Relaxed structures from a DFT study of interstitial Y in Si (Fd-3m)

They can include metastable forms, forms that only their symmetry keeps from distorting, and reference structures, such as a clean host or a free molecule. Many lattices were held, and may come from another functional. Learned potentials proposed many of the starting structures, and made any amorphous part.

A supercell with the defect (216 Si and 1 Y atoms, charge +1), relaxed in HSE06:
217
Lattice="16.3327 0 0 0 0 16.3327 0 -16.3327 0" pbc="T T T"
Si 6.119 -15.651 0.681
Si 0.705 -15.638 0.702
Si 3.404 -12.925 0.683
Si 8.812 -12.9 0.669
Si 14.306 -12.905 0.701
Si 0.685 -10.206 0.683
Si 6.115 -10.202 0.681
Si 11.567 -10.203 0.681
Si 3.41 -7.497 0.679
Si 8.837 -7.497 0.683
Si 14.293 -7.492 0.681
Si 0.712 -4.798 0.671
Si 6.115 -4.772 0.683
Si 11.548 -4.808 0.707
Si 8.801 -2.063 0.707
Si 3.409 -2.045 0.681
Si 11.373 -15.539 0.782
Si 14.406 -2.234 0.787
Si 4.762 -14.29 2.044
Si 15.653 -14.289 2.044
Si 2.042 -11.567 2.044
Si 7.468 -11.552 2.048
Si 12.926 -11.552 2.048
Si 4.765 -8.846 2.047
Si 10.205 -8.85 2.046
Si 15.654 -8.849 2.043
Si 2.06 -6.144 2.048
Si 7.486 -6.124 2.041
Si 4.761 -3.407 2.046
Si 10.208 -3.401 2.039
Si 2.061 -0.685 2.05
Si 10.106 -14.186 2.148
Si 12.93 -6.147 2.054
Si 7.463 -0.681 2.053
Si 12.952 -0.659 2.102
Si 15.759 -3.504 2.152
Si 8.812 -15.666 3.435
Si 3.406 -15.65 3.411
Si 14.313 -15.633 3.432
Si 0.684 -12.927 3.407
Si 6.12 -12.928 3.405
Si 11.582 -12.891 3.444
Si 3.404 -10.208 3.404
Si 8.843 -10.205 3.406
Si 14.294 -10.206 3.407
Si 0.682 -7.491 3.404
Si 6.126 -7.485 3.405
Si 11.568 -7.5 3.417
Si 3.407 -4.768 3.406
Si 8.848 -4.762 3.402
Si 14.277 -4.798 3.436
Si 0.722 -2.028 3.446
Si 6.111 -2.044 3.415
Si 11.565 -2.045 3.415
Si 2.043 -14.29 4.767
Si 7.468 -14.285 4.781
Si 12.927 -14.287 4.782
Si 4.763 -11.567 4.766
Si 15.654 -11.568 4.765
Si 10.201 -11.545 4.788
Si 12.932 -8.853 4.772
Si 2.044 -8.849 4.765
Si 7.484 -8.846 4.767
Si 4.766 -6.127 4.766
Si 10.207 -6.125 4.765
Si 15.659 -6.142 4.782
Si 2.066 -3.411 4.788
Si 7.485 -3.404 4.764
Si 12.931 -3.404 4.777
Si 4.759 -0.681 4.772
Si 10.206 -0.679 4.775
Si 15.658 -0.684 4.784
Si 0.686 -15.651 6.129
Si 6.114 -15.652 6.131
Si 11.567 -15.652 6.131
Si 3.403 -12.929 6.126
Si 8.843 -12.927 6.128
Si 14.294 -12.926 6.128
Si 0.683 -10.208 6.126
Si 6.124 -10.207 6.125
Si 11.569 -10.196 6.137
Si 3.404 -7.488 6.125
Si 8.846 -7.485 6.126
Si 14.29 -7.495 6.132
Si 0.683 -4.767 6.129
Si 6.126 -4.766 6.126
Si 11.567 -4.767 6.127
Si 3.414 -2.042 6.138
Si 8.844 -2.044 6.126
Si 14.292 -2.044 6.131
Si 4.762 -14.287 7.487
Si 10.204 -14.288 7.483
Si 15.654 -14.291 7.485
Si 2.043 -11.569 7.486
Si 7.482 -11.566 7.487
Si 12.931 -11.562 7.479
Si 4.764 -8.847 7.486
Si 10.205 -8.841 7.49
Si 15.657 -8.848 7.488
Si 2.044 -6.127 7.487
Si 7.485 -6.127 7.486
Si 12.93 -6.13 7.481
Si 4.77 -3.407 7.491
Si 10.206 -3.405 7.484
Si 15.656 -3.407 7.485
Si 2.047 -0.681 7.481
Si 7.478 -0.682 7.479
Si 12.931 -0.681 7.483
Si 3.406 -15.654 8.838
Si 14.292 -15.652 8.841
Si 8.833 -15.65 8.834
Si 0.681 -12.93 8.843
Si 6.123 -12.928 8.847
Si 11.565 -12.916 8.832
Si 3.403 -10.208 8.846
Si 8.844 -10.205 8.845
Si 14.29 -10.205 8.84
Si 0.683 -7.486 8.849
Si 6.125 -7.486 8.846
Si 11.571 -7.489 8.844
Si 3.405 -4.766 8.846
Si 8.845 -4.765 8.844
Si 14.294 -4.774 8.835
Si 0.693 -2.045 8.833
Si 6.121 -2.04 8.845
Si 11.568 -2.043 8.84
Si 2.056 -14.286 10.193
Si 7.482 -14.29 10.206
Si 12.928 -14.278 10.184
Si 4.764 -11.568 10.207
Si 10.205 -11.564 10.204
Si 15.657 -11.556 10.194
Si 12.93 -8.852 10.202
Si 2.043 -8.848 10.207
Si 7.484 -8.847 10.206
Si 4.764 -6.127 10.207
Si 10.203 -6.137 10.197
Si 15.651 -6.126 10.207
Si 2.045 -3.404 10.204
Si 7.474 -3.408 10.198
Si 12.93 -3.416 10.188
Si 4.757 -0.68 10.202
Si 10.193 -0.681 10.186
Si 15.665 -0.682 10.185
Si 0.708 -15.668 11.539
Si 11.538 -15.621 11.52
Si 14.275 -12.902 11.539
Si 11.583 -4.79 11.543
Si 14.321 -2.07 11.521
Si 8.819 -2.027 11.542
Si 6.109 -15.648 11.557
Si 3.404 -12.929 11.567
Si 8.84 -12.922 11.564
Si 0.681 -10.207 11.568
Si 6.123 -10.206 11.567
Si 11.566 -10.205 11.564
Si 3.404 -7.487 11.568
Si 8.845 -7.489 11.568
Si 14.295 -7.5 11.559
Si 0.688 -4.769 11.564
Si 6.121 -4.765 11.569
Si 3.404 -2.045 11.565
Si 15.744 -14.199 12.837
Si 10.118 -3.491 12.843
Si 12.951 -0.657 12.758
Si 4.759 -14.288 12.927
Si 10.199 -14.284 12.921
Si 2.056 -11.554 12.925
Si 7.48 -11.565 12.93
Si 12.929 -11.556 12.928
Si 15.656 -8.85 12.928
Si 4.764 -8.846 12.927
Si 10.206 -8.849 12.928
Si 2.044 -6.129 12.93
Si 7.471 -6.138 12.925
Si 12.931 -6.147 12.915
Si 4.76 -3.405 12.928
Si 15.659 -3.41 12.92
Si 2.053 -0.682 12.928
Si 7.461 -0.679 12.913
Si 14.387 -15.555 14.117
Si 11.449 -2.152 14.164
Si 3.407 -15.653 14.29
Si 8.788 -15.612 14.254
Si 0.71 -12.9 14.307
Si 6.106 -12.915 14.289
Si 11.556 -12.913 14.282
Si 3.407 -10.202 14.291
Si 8.843 -10.206 14.289
Si 14.291 -10.204 14.289
Si 0.696 -7.503 14.29
Si 6.118 -7.491 14.293
Si 11.569 -7.493 14.289
Si 3.405 -4.769 14.289
Si 8.817 -4.792 14.307
Si 14.331 -4.819 14.258
Si 0.697 -2.053 14.283
Si 6.117 -2.042 14.289
Y 12.896 -0.715 15.639
Si 2.056 -14.289 15.651
Si 7.458 -14.275 15.65
Si 12.939 -14.229 15.67
Si 4.755 -11.561 15.653
Si 10.203 -11.556 15.655
Si 15.654 -11.553 15.651
Si 2.049 -8.854 15.654
Si 7.479 -8.852 15.652
Si 12.932 -8.851 15.652
Si 15.67 -6.151 15.652
Si 4.759 -6.13 15.653
Si 10.198 -6.143 15.652
Si 12.981 -3.581 15.683
Si 2.054 -3.408 15.655
Si 7.466 -3.412 15.652
Si 4.76 -0.68 15.653
Si 15.713 -0.671 15.671
Si 10.024 -0.631 15.678
